Relaxed structures from a DFT study of a vacancy of Se beside a vacancy of Se across the layer in free-standing monolayer 1T-SnSe2

They can include metastable forms and reference structures, such as a clean host or a free molecule. Learned potentials proposed many of the starting structures, and made any amorphous part.

A slab (Se70Sn36, charge +2), relaxed in r2SCAN+rVV10:
106
Lattice="22.8928 0 0 -11.4464 19.8258 0 0 0 19" pbc="T T F"
Se 18.858 4.527 7.624
Se 17.168 1.104 7.837
Se 21.03 1.148 7.811
Se -0.026 4.339 7.808
Se 15.163 4.424 7.827
Se -1.918 7.704 7.836
Se 17.099 7.779 7.828
Se 13.341 1.092 7.909
Se 11.386 4.395 7.908
Se 1.906 7.646 7.905
Se 5.679 7.642 7.921
Se 9.497 7.703 7.902
Se 13.297 7.738 7.87
Se -3.819 11.023 7.91
Se 0.016 10.992 7.922
Se 3.813 10.987 7.934
Se 7.616 11.018 7.915
Se 11.427 11.046 7.901
Se 15.237 11.065 7.908
Se 5.741 14.326 7.935
Se 9.57 14.383 7.921
Se 3.839 17.612 7.923
Se 7.68 17.649 7.907
Se 9.519 1.072 7.981
Se 3.729 4.223 7.958
Se 7.576 4.351 7.952
Se -5.712 14.344 7.982
Se -1.888 14.311 7.971
Se 1.927 14.302 7.95
Se 13.371 14.386 7.952
Se 0.012 17.602 7.97
Se 11.558 17.778 7.956
Se 5.657 1.002 8.126
Se -3.803 17.611 8.059
Se -7.581 17.723 8.125
Sn 20.701 3.465 9.034
Sn 19.076 0.029 9.431
Sn 17.067 3.329 9.359
Sn -0.032 6.588 9.427
Sn 15.204 6.637 9.416
Sn 19 6.677 9.36
Sn 15.27 -0.001 9.471
Sn 0.06 0.1 9.498
Sn 1.844 3.196 9.501
Sn 9.528 3.298 9.53
Sn 13.312 3.312 9.467
Sn 3.782 6.549 9.501
Sn 7.61 6.593 9.492
Sn 11.412 6.617 9.47
Sn -1.908 9.9 9.47
Sn 1.905 9.886 9.508
Sn 5.711 9.891 9.499
Sn 9.52 9.919 9.477
Sn 13.326 9.932 9.47
Sn 17.137 9.938 9.469
Sn -7.635 13.223 9.53
Sn -3.787 13.184 9.534
Sn 0.025 13.191 9.532
Sn 3.829 13.204 9.523
Sn 7.639 13.231 9.5
Sn 11.445 13.236 9.491
Sn 1.938 16.506 9.532
Sn 5.74 16.529 9.51
Sn 9.569 16.573 9.499
Sn 0.039 19.81 9.533
Sn 5.722 3.267 9.571
Sn -5.65 16.445 9.642
Sn -9.511 16.534 9.57
Sn -1.854 16.486 9.585
Sn -3.716 19.793 9.64
Sn -7.351 19.658 9.966
Se 19.141 2.296 10.874
Se -1.961 5.401 10.875
Se 17.153 5.511 10.941
Se 15.279 2.225 11.019
Se 1.792 5.343 11.043
Se 13.338 5.52 11.031
Se -0.02 8.736 11.047
Se -3.83 8.778 11.02
Se 15.238 8.811 11.031
Se 5.774 18.772 11.049
Se 9.622 18.899 11.043
Se 11.456 2.204 11.091
Se 5.67 5.474 11.094
Se 9.511 5.51 11.079
Se 3.78 8.739 11.078
Se 7.608 8.796 11.066
Se 11.423 8.82 11.051
Se -5.724 12.1 11.092
Se -1.886 12.057 11.093
Se 1.923 12.075 11.099
Se 5.734 12.104 11.084
Se 9.536 12.135 11.066
Se 13.333 12.131 11.078
Se 0.053 15.384 11.132
Se 3.853 15.419 11.1
Se 7.672 15.48 11.079
Se 11.444 15.475 11.093
Se 1.965 18.728 11.093
Se 3.768 2.147 11.19
Se 7.63 2.192 11.164
Se -3.75 15.344 11.174
Se -7.626 15.419 11.164
Se -1.813 18.699 11.173
Se -9.518 18.784 11.19
Se -5.508 18.595 11.376

A slab (Se70Sn36), relaxed in r2SCAN+rVV10:
106
Lattice="22.8928 0 0 -11.4464 19.8258 0 0 0 19" pbc="T T F"
Se -0.12 4.486 7.473
Se 18.813 4.522 7.513
Se 1.958 7.712 7.706
Se -1.958 7.781 7.681
Se 17.135 1.074 7.793
Se 20.967 1.074 7.759
Se 3.973 4.359 7.791
Se 15.155 4.425 7.803
Se 17.08 7.797 7.78
Se 0.006 11.034 7.808
Se 3.844 11.023 7.847
Se 13.315 1.098 7.888
Se 11.398 4.404 7.927
Se 5.755 7.7 7.867
Se 9.524 7.719 7.931
Se 13.3 7.756 7.895
Se 7.658 11.045 7.928
Se -3.856 11.074 7.87
Se -1.919 14.337 7.948
Se 1.917 14.319 7.888
Se 5.755 14.327 7.917
Se -0.015 17.61 7.949
Se 3.827 17.598 7.879
Se 7.694 17.602 7.931
Se 9.504 1.068 8.001
Se 7.619 4.347 7.983
Se 11.442 11.08 7.984
Se 15.224 11.097 7.958
Se 9.595 14.395 8.033
Se -5.744 14.393 8.052
Se 13.363 14.439 8.129
Se -3.84 17.619 8.114
Se 5.638 0.974 8.216
Se -7.637 17.774 8.334
Se 11.554 17.792 8.257
Sn 20.75 3.429 8.802
Sn 1.906 3.171 9.089
Sn -0.01 6.573 9.15
Sn 19.03 6.652 9.237
Sn 17.098 3.31 9.3
Sn 3.801 6.551 9.348
Sn 15.263 0 9.423
Sn 19.091 0.036 9.393
Sn 15.226 6.63 9.396
Sn -1.908 9.902 9.358
Sn 1.907 9.879 9.353
Sn 17.153 9.929 9.449
Sn 13.33 3.312 9.459
Sn 7.615 6.591 9.499
Sn 11.425 6.618 9.499
Sn 5.718 9.897 9.451
Sn 9.529 9.923 9.521
Sn 13.336 9.936 9.523
Sn -3.799 13.201 9.531
Sn 0.018 13.194 9.455
Sn 3.826 13.207 9.458
Sn 7.637 13.232 9.531
Sn 1.93 16.511 9.478
Sn 5.74 16.538 9.483
Sn 0.025 19.817 9.519
Sn 5.709 3.267 9.598
Sn 9.538 3.303 9.557
Sn -7.631 13.229 9.625
Sn 11.448 13.252 9.63
Sn -1.871 16.5 9.582
Sn 9.555 16.577 9.641
Sn -5.676 16.478 9.749
Sn -3.744 19.819 9.684
Sn -9.527 16.559 9.842
Sn -0.001 0.133 9.913
Sn -7.393 19.699 10.199
Se 1.801 5.342 10.738
Se -1.903 5.359 10.659
Se 19.157 2.329 10.776
Se 17.193 5.511 10.868
Se -3.795 8.738 10.93
Se -0.009 8.695 10.857
Se 15.295 2.236 10.979
Se 13.369 5.519 11.029
Se 3.76 8.737 10.951
Se 15.273 8.792 11.03
Se -1.869 12.034 11.022
Se 1.913 12.051 10.995
Se 3.829 15.41 11.048
Se 5.731 18.781 11.002
Se 11.487 2.206 11.09
Se 5.664 5.53 11.056
Se 9.53 5.531 11.101
Se 7.601 8.803 11.064
Se 11.438 8.81 11.089
Se -5.681 12.055 11.11
Se 5.696 12.085 11.053
Se 9.511 12.106 11.133
Se 0.056 15.374 11.083
Se 7.598 15.428 11.117
Se 1.956 18.725 11.051
Se 3.84 2.23 11.24
Se 7.671 2.229 11.192
Se 13.349 12.094 11.173
Se -3.723 15.331 11.2
Se -1.798 18.703 11.176
Se 9.376 18.767 11.203
Se -7.578 15.345 11.306
Se 11.396 15.414 11.282
Se -9.413 18.638 11.527
Se -5.451 18.604 11.475

A slab (Se70Sn36), relaxed in r2SCAN+rVV10:
106
Lattice="22.8928 0 0 -11.4464 19.8258 0 0 0 19" pbc="T T F"
Se 11.437 17.461 7.62
Se -0.049 4.502 7.732
Se 18.902 4.493 7.673
Se -1.922 7.762 7.849
Se 13.361 1.096 7.937
Se 17.237 1.079 7.907
Se 21.125 1.078 7.88
Se 15.213 4.404 7.882
Se 1.947 7.703 7.899
Se 13.327 7.715 7.91
Se 17.131 7.755 7.865
Se -3.83 11.04 7.915
Se 0.01 11.026 7.906
Se 3.819 11.008 7.921
Se 7.624 11.001 7.924
Se 11.435 11.014 7.906
Se 15.257 11.032 7.916
Se -5.714 14.34 7.947
Se -1.906 14.337 7.949
Se 1.909 14.324 7.931
Se 5.716 14.323 7.904
Se 9.541 14.346 7.9
Se 13.388 14.305 7.873
Se 3.82 17.617 7.919
Se 7.616 17.638 7.866
Se 9.504 1.086 8.001
Se 7.574 4.358 8.039
Se 11.414 4.393 7.955
Se 5.704 7.659 7.972
Se 9.513 7.691 7.953
Se -0.007 17.624 7.965
Se -7.569 17.744 8.034
Se -3.823 17.653 8.039
Sn 0.798 0.185 8.09
Se 3.761 4.282 8.095
Se 5.598 1.056 8.174
Sn 20.839 3.447 9.014
Sn 13.316 16.582 9.347
Sn 17.155 3.291 9.412
Sn 0 6.599 9.393
Sn -3.839 6.654 9.388
Sn 13.359 3.304 9.504
Sn 11.437 6.613 9.515
Sn 15.247 6.615 9.456
Sn -1.907 9.919 9.468
Sn 1.908 9.905 9.485
Sn 5.714 9.904 9.512
Sn 9.535 9.925 9.503
Sn 13.344 9.927 9.485
Sn 17.151 9.932 9.487
Sn -3.809 13.211 9.514
Sn 0.014 13.214 9.504
Sn 3.829 13.218 9.495
Sn 7.633 13.231 9.48
Sn 11.446 13.247 9.455
Sn 15.241 13.239 9.5
Sn 1.932 16.521 9.516
Sn 5.754 16.53 9.487
Sn 9.548 16.607 9.454
Sn 0.027 19.82 9.54
Sn 3.859 19.817 9.49
Sn 7.749 19.778 9.53
Sn 9.545 3.304 9.57
Sn 3.787 6.575 9.555
Sn 7.62 6.606 9.563
Sn -5.714 16.481 9.571
Sn -1.887 16.51 9.563
Sn -3.773 19.822 9.649
Sn 1.833 3.201 9.674
Sn 5.708 3.309 9.707
Sn -7.45 19.774 9.988
Se -9.9 19.107 10.634
Se 19.254 2.295 10.883
Se -1.913 5.413 10.879
Se 17.196 5.503 10.978
Se -3.823 8.79 11.035
Se -0.016 8.774 11.023
Se 7.656 15.407 11.035
Se 11.499 15.491 10.986
Se 11.492 2.2 11.111
Se 15.316 2.216 11.054
Se 1.827 5.511 11.091
Se 9.549 5.52 11.128
Se 13.369 5.514 11.069
Se 3.792 8.801 11.086
Se 7.636 8.835 11.099
Se 11.45 8.823 11.075
Se 15.256 8.808 11.052
Se -5.742 12.131 11.079
Se -1.901 12.094 11.072
Se 1.914 12.104 11.071
Se 5.726 12.106 11.07
Se 9.559 12.144 11.057
Se 13.338 12.132 11.058
Se -3.796 15.379 11.129
Se 0.027 15.404 11.104
Se 3.843 15.422 11.074
Se -7.705 15.488 11.06
Se 1.94 18.727 11.09
Se 5.745 18.749 11.061
Se 9.535 18.654 11.052
Se 7.697 2.2 11.202
Se 5.717 5.557 11.185
Se -1.857 18.707 11.162
Se -5.604 18.589 11.335
Se 3.964 2.198 11.38

A slab (Se70Sn36, net moment 2 μB), relaxed in r2SCAN+rVV10:
106
Lattice="22.8928 0 0 -11.4464 19.8258 0 0 0 19" pbc="T T F"
Se 18.846 4.538 7.608
Se 20.963 1.126 7.715
Se -0.033 4.41 7.712
Se 17.128 1.107 7.811
Se 15.171 4.425 7.839
Se -1.935 7.742 7.808
Se 17.105 7.777 7.837
Se 13.335 1.099 7.905
Se 11.387 4.403 7.933
Se 1.935 7.672 7.867
Se 5.696 7.662 7.932
Se 9.511 7.699 7.93
Se 13.298 7.741 7.899
Se -3.824 11.031 7.901
Se 0.009 11.012 7.891
Se 3.828 10.995 7.911
Se 7.623 11.018 7.921
Se 11.441 11.043 7.929
Se 15.233 11.065 7.93
Se 1.916 14.313 7.922
Se 5.746 14.316 7.912
Se 9.566 14.366 7.933
Se 3.822 17.615 7.894
Se 7.677 17.617 7.87
Se 9.502 1.08 7.992
Se 3.79 4.282 7.973
Se 7.589 4.349 7.992
Se -1.89 14.319 7.95
Se -5.724 14.36 7.99
Se 13.381 14.383 7.991
Se 0.008 17.607 7.952
Se 11.54 17.708 7.977
Se -3.821 17.626 8.062
Se 5.647 1.005 8.171
Se -7.587 17.736 8.171
Sn 20.741 3.444 8.945
Sn 19.022 6.666 9.349
Sn 15.269 0.003 9.449
Sn 19.087 0.033 9.366
Sn 17.092 3.322 9.351
Sn -0.025 6.583 9.363
Sn 15.219 6.633 9.436
Sn -1.907 9.904 9.446
Sn 0.049 0.085 9.499
Sn 1.857 3.221 9.491
Sn 13.324 3.313 9.48
Sn 3.787 6.56 9.495
Sn 7.61 6.592 9.524
Sn 11.419 6.617 9.5
Sn 1.904 9.886 9.469
Sn 5.714 9.897 9.496
Sn 9.525 9.92 9.499
Sn 13.332 9.931 9.498
Sn 17.146 9.934 9.477
Sn -3.793 13.194 9.523
Sn 0.021 13.197 9.5
Sn 3.828 13.209 9.495
Sn 7.639 13.232 9.496
Sn 11.449 13.242 9.524
Sn 1.935 16.512 9.501
Sn 5.743 16.537 9.472
Sn 9.566 16.569 9.498
Sn 0.03 19.816 9.526
Sn 5.713 3.27 9.631
Sn 9.531 3.3 9.555
Sn -7.632 13.224 9.552
Sn -9.515 16.546 9.632
Sn -1.865 16.496 9.568
Sn -5.669 16.463 9.651
Sn -3.738 19.807 9.652
Sn -7.39 19.685 10.052
Se 19.155 2.298 10.829
Se -1.951 5.391 10.826
Se 17.177 5.503 10.941
Se 15.298 2.223 11.013
Se 1.814 5.42 11.016
Se -0.026 8.746 11.004
Se -3.815 8.769 11.01
Se 5.767 18.777 11.007
Se 9.566 18.847 11.02
Se 11.465 2.205 11.101
Se 5.675 5.512 11.125
Se 9.53 5.515 11.107
Se 13.344 5.522 11.052
Se 3.787 8.763 11.059
Se 7.607 8.814 11.081
Se 11.435 8.818 11.076
Se 15.244 8.812 11.051
Se -5.716 12.097 11.098
Se -1.879 12.062 11.068
Se 1.913 12.084 11.066
Se 5.732 12.11 11.071
Se 9.524 12.133 11.081
Se 13.343 12.118 11.105
Se 0.056 15.386 11.102
Se 3.844 15.429 11.067
Se 7.658 15.466 11.061
Se 11.417 15.457 11.126
Se 1.968 18.724 11.071
Se 7.668 2.197 11.191
Se -7.607 15.388 11.19
Se -3.752 15.352 11.164
Se -1.819 18.702 11.166
Se 3.833 2.179 11.279
Se -9.509 18.717 11.282
Se -5.495 18.591 11.392

A slab (Se70Sn36, charge +1, net moment 1 μB), relaxed in r2SCAN+rVV10:
106
Lattice="22.8928 0 0 -11.4464 19.8258 0 0 0 19" pbc="T T F"
Se 18.843 4.54 7.582
Se 20.958 1.132 7.722
Se -0.043 4.415 7.719
Se 17.136 1.101 7.797
Se 15.159 4.43 7.821
Se -1.926 7.74 7.794
Se 17.097 7.786 7.82
Se 13.323 1.101 7.899
Se 11.387 4.401 7.929
Se 1.932 7.676 7.864
Se 5.703 7.658 7.935
Se 9.504 7.704 7.931
Se 13.299 7.742 7.889
Se -3.832 11.043 7.897
Se 0.016 11.012 7.885
Se 3.825 10.999 7.91
Se 7.629 11.016 7.923
Se 11.434 11.049 7.933
Se 15.236 11.069 7.929
Se 1.922 14.311 7.92
Se 5.742 14.32 7.912
Se 9.573 14.363 7.938
Se 3.827 17.611 7.889
Se 7.673 17.619 7.87
Se 9.504 1.077 8
Se 3.8 4.274 7.985
Se 7.581 4.351 8.001
Se -1.9 14.326 7.957
Se -5.72 14.361 8
Se 13.376 14.39 8.003
Se -0.001 17.612 7.958
Se 11.552 17.701 7.988
Se -3.817 17.624 8.079
Se 5.636 1.007 8.194
Se -7.593 17.745 8.195
Sn 20.729 3.453 8.929
Sn 17.087 3.325 9.329
Sn 19.018 6.67 9.327
Sn 15.267 0.002 9.439
Sn 19.081 0.031 9.359
Sn -0.025 6.59 9.354
Sn 15.217 6.635 9.416
Sn -1.907 9.907 9.435
Sn 0.046 0.08 9.504
Sn 1.861 3.221 9.502
Sn 13.324 3.313 9.468
Sn 3.789 6.563 9.497
Sn 7.613 6.595 9.528
Sn 11.419 6.618 9.495
Sn 1.906 9.89 9.465
Sn 5.715 9.898 9.497
Sn 9.526 9.92 9.502
Sn 13.333 9.932 9.496
Sn 17.146 9.935 9.467
Sn -3.792 13.195 9.527
Sn 0.022 13.198 9.499
Sn 3.829 13.209 9.493
Sn 7.639 13.231 9.499
Sn 11.449 13.24 9.531
Sn 1.935 16.512 9.501
Sn 5.742 16.535 9.469
Sn 9.565 16.566 9.502
Sn 0.031 19.816 9.529
Sn 5.72 3.274 9.643
Sn 9.534 3.302 9.56
Sn -7.631 13.223 9.56
Sn -9.513 16.54 9.645
Sn -1.863 16.496 9.579
Sn -5.664 16.46 9.67
Sn -3.733 19.805 9.67
Sn -7.373 19.678 10.075
Se 19.164 2.298 10.808
Se -1.946 5.387 10.806
Se 17.171 5.507 10.919
Se 15.297 2.227 10.998
Se 1.802 5.43 11.013
Se 13.356 5.518 11.038
Se -0.021 8.742 10.994
Se -3.818 8.77 10.996
Se 15.254 8.804 11.038
Se 5.773 18.778 10.998
Se 9.553 18.854 11.018
Se 11.479 2.203 11.098
Se 5.682 5.512 11.131
Se 9.529 5.52 11.109
Se 3.781 8.768 11.059
Se 7.614 8.811 11.084
Se 11.433 8.819 11.074
Se -5.706 12.087 11.098
Se -1.881 12.062 11.066
Se 1.92 12.082 11.062
Se 5.726 12.113 11.072
Se 9.53 12.13 11.085
Se 13.339 12.118 11.11
Se 0.056 15.387 11.106
Se 3.851 15.425 11.064
Se 7.651 15.47 11.063
Se 11.422 15.452 11.134
Se 1.967 18.728 11.069
Se 7.667 2.203 11.202
Se -3.742 15.343 11.176
Se -7.612 15.389 11.204
Se -1.804 18.699 11.176
Se 3.847 2.173 11.283
Se -9.496 18.715 11.284
Se -5.487 18.588 11.418

A slab (Se70Sn36, charge +1, net moment 1 μB), relaxed in r2SCAN+rVV10:
106
Lattice="22.8928 0 0 -11.4464 19.8258 0 0 0 19" pbc="T T F"
Se 18.928 4.465 7.746
Se 11.44 17.519 7.682
Se -0.031 4.406 7.82
Se 3.837 4.359 7.917
Se 11.432 4.389 7.949
Se 15.227 4.391 7.916
Se -1.914 7.714 7.873
Se 1.922 7.702 7.895
Se 5.724 7.696 7.916
Se 9.532 7.704 7.919
Se 13.339 7.713 7.905
Se 17.141 7.739 7.881
Se -3.82 11.02 7.925
Se 0.003 11.017 7.923
Se 3.816 11.015 7.922
Se 7.634 11.028 7.915
Se 11.442 11.028 7.901
Se 15.262 11.031 7.914
Se 5.715 14.336 7.935
Se 13.382 14.313 7.884
Se 9.549 14.384 7.931
Se 9.513 1.085 7.999
Se 13.368 1.091 7.975
Se 17.25 1.071 7.998
Se 21.116 1.072 8.015
Se 7.617 4.368 7.965
Se -5.711 14.329 7.952
Se -1.906 14.331 7.968
Se 1.906 14.324 7.957
Se -3.824 17.638 8.039
Se -0.007 17.62 7.99
Se 3.82 17.62 7.973
Se -7.579 17.718 8.018
Se 7.613 17.656 7.952
Se 5.612 1.042 8.104
Sn 0.766 0.199 8.266
Sn 20.791 3.412 9.165
Sn 1.96 3.334 9.445
Sn 0.001 6.624 9.441
Sn 19.043 6.645 9.424
Sn 13.312 16.558 9.382
Sn 13.348 3.303 9.532
Sn 17.126 3.285 9.487
Sn 3.824 6.624 9.488
Sn 7.639 6.618 9.506
Sn 11.443 6.616 9.5
Sn 15.243 6.614 9.472
Sn -1.905 9.916 9.487
Sn 1.913 9.919 9.493
Sn 5.728 9.925 9.495
Sn 9.542 9.931 9.488
Sn 13.345 9.926 9.479
Sn 17.151 9.927 9.493
Sn -3.805 13.202 9.527
Sn 0.012 13.213 9.529
Sn 3.828 13.221 9.517
Sn 7.635 13.239 9.5
Sn 11.444 13.243 9.471
Sn 15.244 13.23 9.503
Sn 5.74 16.522 9.547
Sn 9.532 16.607 9.538
Sn 5.741 3.311 9.576
Sn 9.549 3.307 9.551
Sn -5.702 16.463 9.58
Sn -1.887 16.505 9.584
Sn 1.924 16.517 9.556
Sn -3.767 19.813 9.631
Sn 0.024 19.815 9.565
Sn 3.841 19.81 9.557
Sn 7.708 19.756 9.664
Sn -7.445 19.713 9.893
Se -9.85 19.053 10.727
Se -1.889 5.412 10.94
Se 19.196 2.287 11.01
Se 1.876 5.463 11.034
Se 17.189 5.509 11.021
Se 11.502 15.476 11.028
Se 11.453 2.205 11.127
Se 15.277 2.216 11.114
Se 5.711 5.528 11.094
Se 9.532 5.521 11.098
Se 13.357 5.521 11.08
Se -3.811 8.786 11.052
Se -0.004 8.778 11.053
Se 3.804 8.79 11.07
Se 7.632 8.82 11.07
Se 11.446 8.821 11.065
Se 15.257 8.809 11.059
Se -5.738 12.123 11.087
Se -1.902 12.087 11.094
Se 1.915 12.096 11.091
Se 5.726 12.096 11.081
Se 9.557 12.132 11.064
Se 13.342 12.127 11.063
Se -3.801 15.377 11.146
Se 0.017 15.398 11.135
Se 3.828 15.407 11.117
Se 7.645 15.39 11.091
Se -7.696 15.486 11.07
Se 1.915 18.722 11.137
Se 3.824 2.221 11.187
Se 7.63 2.207 11.162
Se 9.519 18.638 11.154
Se -1.875 18.712 11.175
Se 5.704 18.727 11.154
Se -5.614 18.619 11.318

A slab (Se70Sn36, charge +2), relaxed in HSE06:
106
Lattice="22.9362 0 0 -11.4681 19.8634 0 0 0 19" pbc="T T F"
Se 18.884 4.544 7.622
Se 17.198 1.113 7.845
Se 21.075 1.159 7.82
Se -0.023 4.336 7.825
Se 15.187 4.438 7.838
Se -1.922 7.72 7.845
Se 17.129 7.8 7.838
Se 13.367 1.098 7.922
Se 11.406 4.407 7.924
Se 1.91 7.654 7.919
Se 5.689 7.655 7.938
Se 9.515 7.72 7.918
Se 13.32 7.758 7.885
Se -3.826 11.047 7.922
Se 0.019 11.012 7.933
Se 3.824 11.007 7.948
Se 7.633 11.041 7.932
Se 11.451 11.073 7.92
Se 15.265 11.092 7.925
Se 5.758 14.357 7.95
Se 9.593 14.417 7.939
Se 3.851 17.649 7.935
Se 7.702 17.691 7.92
Se 9.54 1.075 7.999
Se 3.735 4.223 7.974
Se 7.59 4.357 7.971
Se -1.889 14.34 7.985
Se 1.935 14.331 7.963
Se -5.72 14.373 8.001
Se 13.4 14.42 7.973
Se 0.015 17.637 7.985
Se 11.587 17.823 7.97
Se -3.808 17.647 8.081
Se 5.674 0.998 8.15
Se -7.586 17.761 8.151
Sn 20.728 3.479 9.015
Sn 19.113 0.04 9.425
Sn 17.094 3.34 9.353
Sn -0.035 6.598 9.424
Sn 15.231 6.655 9.413
Sn 19.033 6.697 9.352
Sn 15.299 0.003 9.466
Sn 0.063 0.111 9.495
Sn 1.846 3.197 9.505
Sn 9.547 3.305 9.534
Sn 13.336 3.322 9.467
Sn 3.787 6.558 9.501
Sn 7.623 6.605 9.492
Sn 11.432 6.633 9.471
Sn -1.911 9.92 9.466
Sn 1.909 9.904 9.506
Sn 5.722 9.911 9.5
Sn 9.539 9.941 9.479
Sn 13.351 9.955 9.473
Sn 17.169 9.962 9.467
Sn -3.791 13.21 9.535
Sn 0.028 13.217 9.529
Sn 3.84 13.231 9.522
Sn -7.647 13.252 9.536
Sn 7.656 13.261 9.501
Sn 11.469 13.268 9.495
Sn 1.946 16.539 9.529
Sn 5.755 16.567 9.508
Sn 9.592 16.613 9.499
Sn 0.043 19.85 9.533
Sn 5.733 3.269 9.575
Sn -5.655 16.476 9.648
Sn -1.852 16.517 9.588
Sn -9.523 16.573 9.575
Sn -3.716 19.832 9.647
Sn -7.349 19.693 9.985
Se 19.174 2.31 10.849
Se -1.972 5.411 10.849
Se 17.187 5.525 10.92
Se 15.307 2.233 11.001
Se 1.791 5.349 11.029
Se 13.363 5.535 11.015
Se -3.838 8.798 11
Se -0.021 8.751 11.028
Se 11.443 8.841 11.038
Se 15.267 8.831 11.016
Se 5.788 18.815 11.029
Se 9.643 18.948 11.026
Se 11.48 2.211 11.078
Se 5.676 5.481 11.08
Se 9.527 5.523 11.066
Se 3.785 8.755 11.062
Se 7.621 8.814 11.051
Se -5.732 12.125 11.079
Se -1.886 12.08 11.076
Se 1.928 12.099 11.082
Se 5.745 12.131 11.069
Se 9.555 12.165 11.053
Se 13.359 12.16 11.068
Se 0.058 15.414 11.116
Se 3.863 15.452 11.083
Se 7.69 15.517 11.063
Se 11.469 15.518 11.081
Se 1.973 18.765 11.076
Se 3.772 2.149 11.18
Se 7.648 2.195 11.155
Se -3.75 15.372 11.163
Se -7.636 15.453 11.156
Se -1.809 18.734 11.162
Se -9.535 18.836 11.175
Se -5.505 18.627 11.378

A slab (Se70Sn36), relaxed in HSE06:
106
Lattice="22.9362 0 0 -11.4681 19.8634 0 0 0 19" pbc="T T F"
Se -0.149 4.527 7.452
Se 18.82 4.544 7.534
Se 1.961 7.736 7.714
Se -1.98 7.805 7.703
Se 17.159 1.082 7.826
Se 21.003 1.09 7.792
Se 3.988 4.374 7.795
Se 15.18 4.436 7.845
Se 17.103 7.815 7.817
Se 0.004 11.056 7.83
Se 13.346 1.101 7.918
Se 5.772 7.72 7.884
Se 13.324 7.771 7.933
Se 3.854 11.046 7.87
Se -3.867 11.093 7.897
Se 1.924 14.345 7.911
Se 5.768 14.357 7.945
Se 3.835 17.634 7.908
Se 9.534 1.072 8.016
Se 7.64 4.356 8
Se 11.422 4.415 7.959
Se 9.545 7.735 7.961
Se 7.673 11.067 7.955
Se 11.464 11.1 8.018
Se 15.25 11.115 7.99
Se -1.919 14.359 7.967
Se -0.009 17.641 7.968
Se 7.709 17.644 7.965
Se -5.756 14.415 8.072
Se 9.61 14.42 8.066
Se -3.845 17.646 8.129
Se 5.667 0.966 8.229
Se 13.39 14.466 8.162
Se 11.57 17.803 8.289
Se -7.649 17.811 8.363
Sn 20.775 3.457 8.779
Sn 1.9 3.196 9.063
Sn -0.014 6.587 9.136
Sn 17.121 3.315 9.328
Sn 3.809 6.567 9.339
Sn 19.059 6.67 9.253
Sn 15.292 0 9.441
Sn 19.126 0.046 9.412
Sn 15.25 6.644 9.424
Sn -1.913 9.921 9.367
Sn 1.91 9.897 9.356
Sn 13.351 3.319 9.483
Sn 7.627 6.6 9.506
Sn 11.443 6.631 9.519
Sn 5.729 9.916 9.459
Sn 9.544 9.941 9.537
Sn 17.183 9.949 9.469
Sn 13.359 9.955 9.545
Sn -3.805 13.224 9.537
Sn 0.02 13.218 9.461
Sn 3.834 13.232 9.469
Sn 7.65 13.257 9.545
Sn 1.935 16.541 9.488
Sn 5.751 16.572 9.499
Sn 0.028 19.854 9.525
Sn 5.72 3.263 9.59
Sn 9.555 3.309 9.565
Sn -7.645 13.252 9.638
Sn 11.468 13.276 9.648
Sn -1.871 16.529 9.582
Sn 9.569 16.605 9.662
Sn -3.743 19.858 9.677
Sn -5.681 16.503 9.751
Sn 0.011 0.113 9.935
Sn -9.544 16.585 9.865
Sn -7.396 19.716 10.223
Se -1.909 5.362 10.639
Se 1.808 5.368 10.711
Se 19.181 2.343 10.773
Se -0.011 8.706 10.841
Se 17.224 5.526 10.876
Se -3.802 8.757 10.933
Se 3.768 8.751 10.937
Se 15.313 2.237 10.99
Se 5.668 5.528 11.038
Se 13.387 5.532 11.039
Se 15.298 8.813 11.04
Se -1.871 12.057 11.016
Se 1.915 12.072 10.988
Se 5.706 12.106 11.05
Se 3.834 15.438 11.045
Se 1.957 18.758 11.048
Se 5.74 18.817 11.004
Se 11.5 2.208 11.089
Se 9.542 5.538 11.098
Se 7.609 8.816 11.06
Se 11.454 8.828 11.095
Se -5.691 12.08 11.109
Se 9.525 12.127 11.135
Se 0.055 15.402 11.074
Se 7.607 15.454 11.12
Se 3.842 2.219 11.208
Se 7.686 2.227 11.178
Se 13.374 12.118 11.175
Se -3.726 15.358 11.189
Se -1.802 18.737 11.161
Se 9.392 18.8 11.205
Se -7.578 15.368 11.301
Se 11.418 15.437 11.288
Se -9.41 18.647 11.548
Se -5.442 18.629 11.47
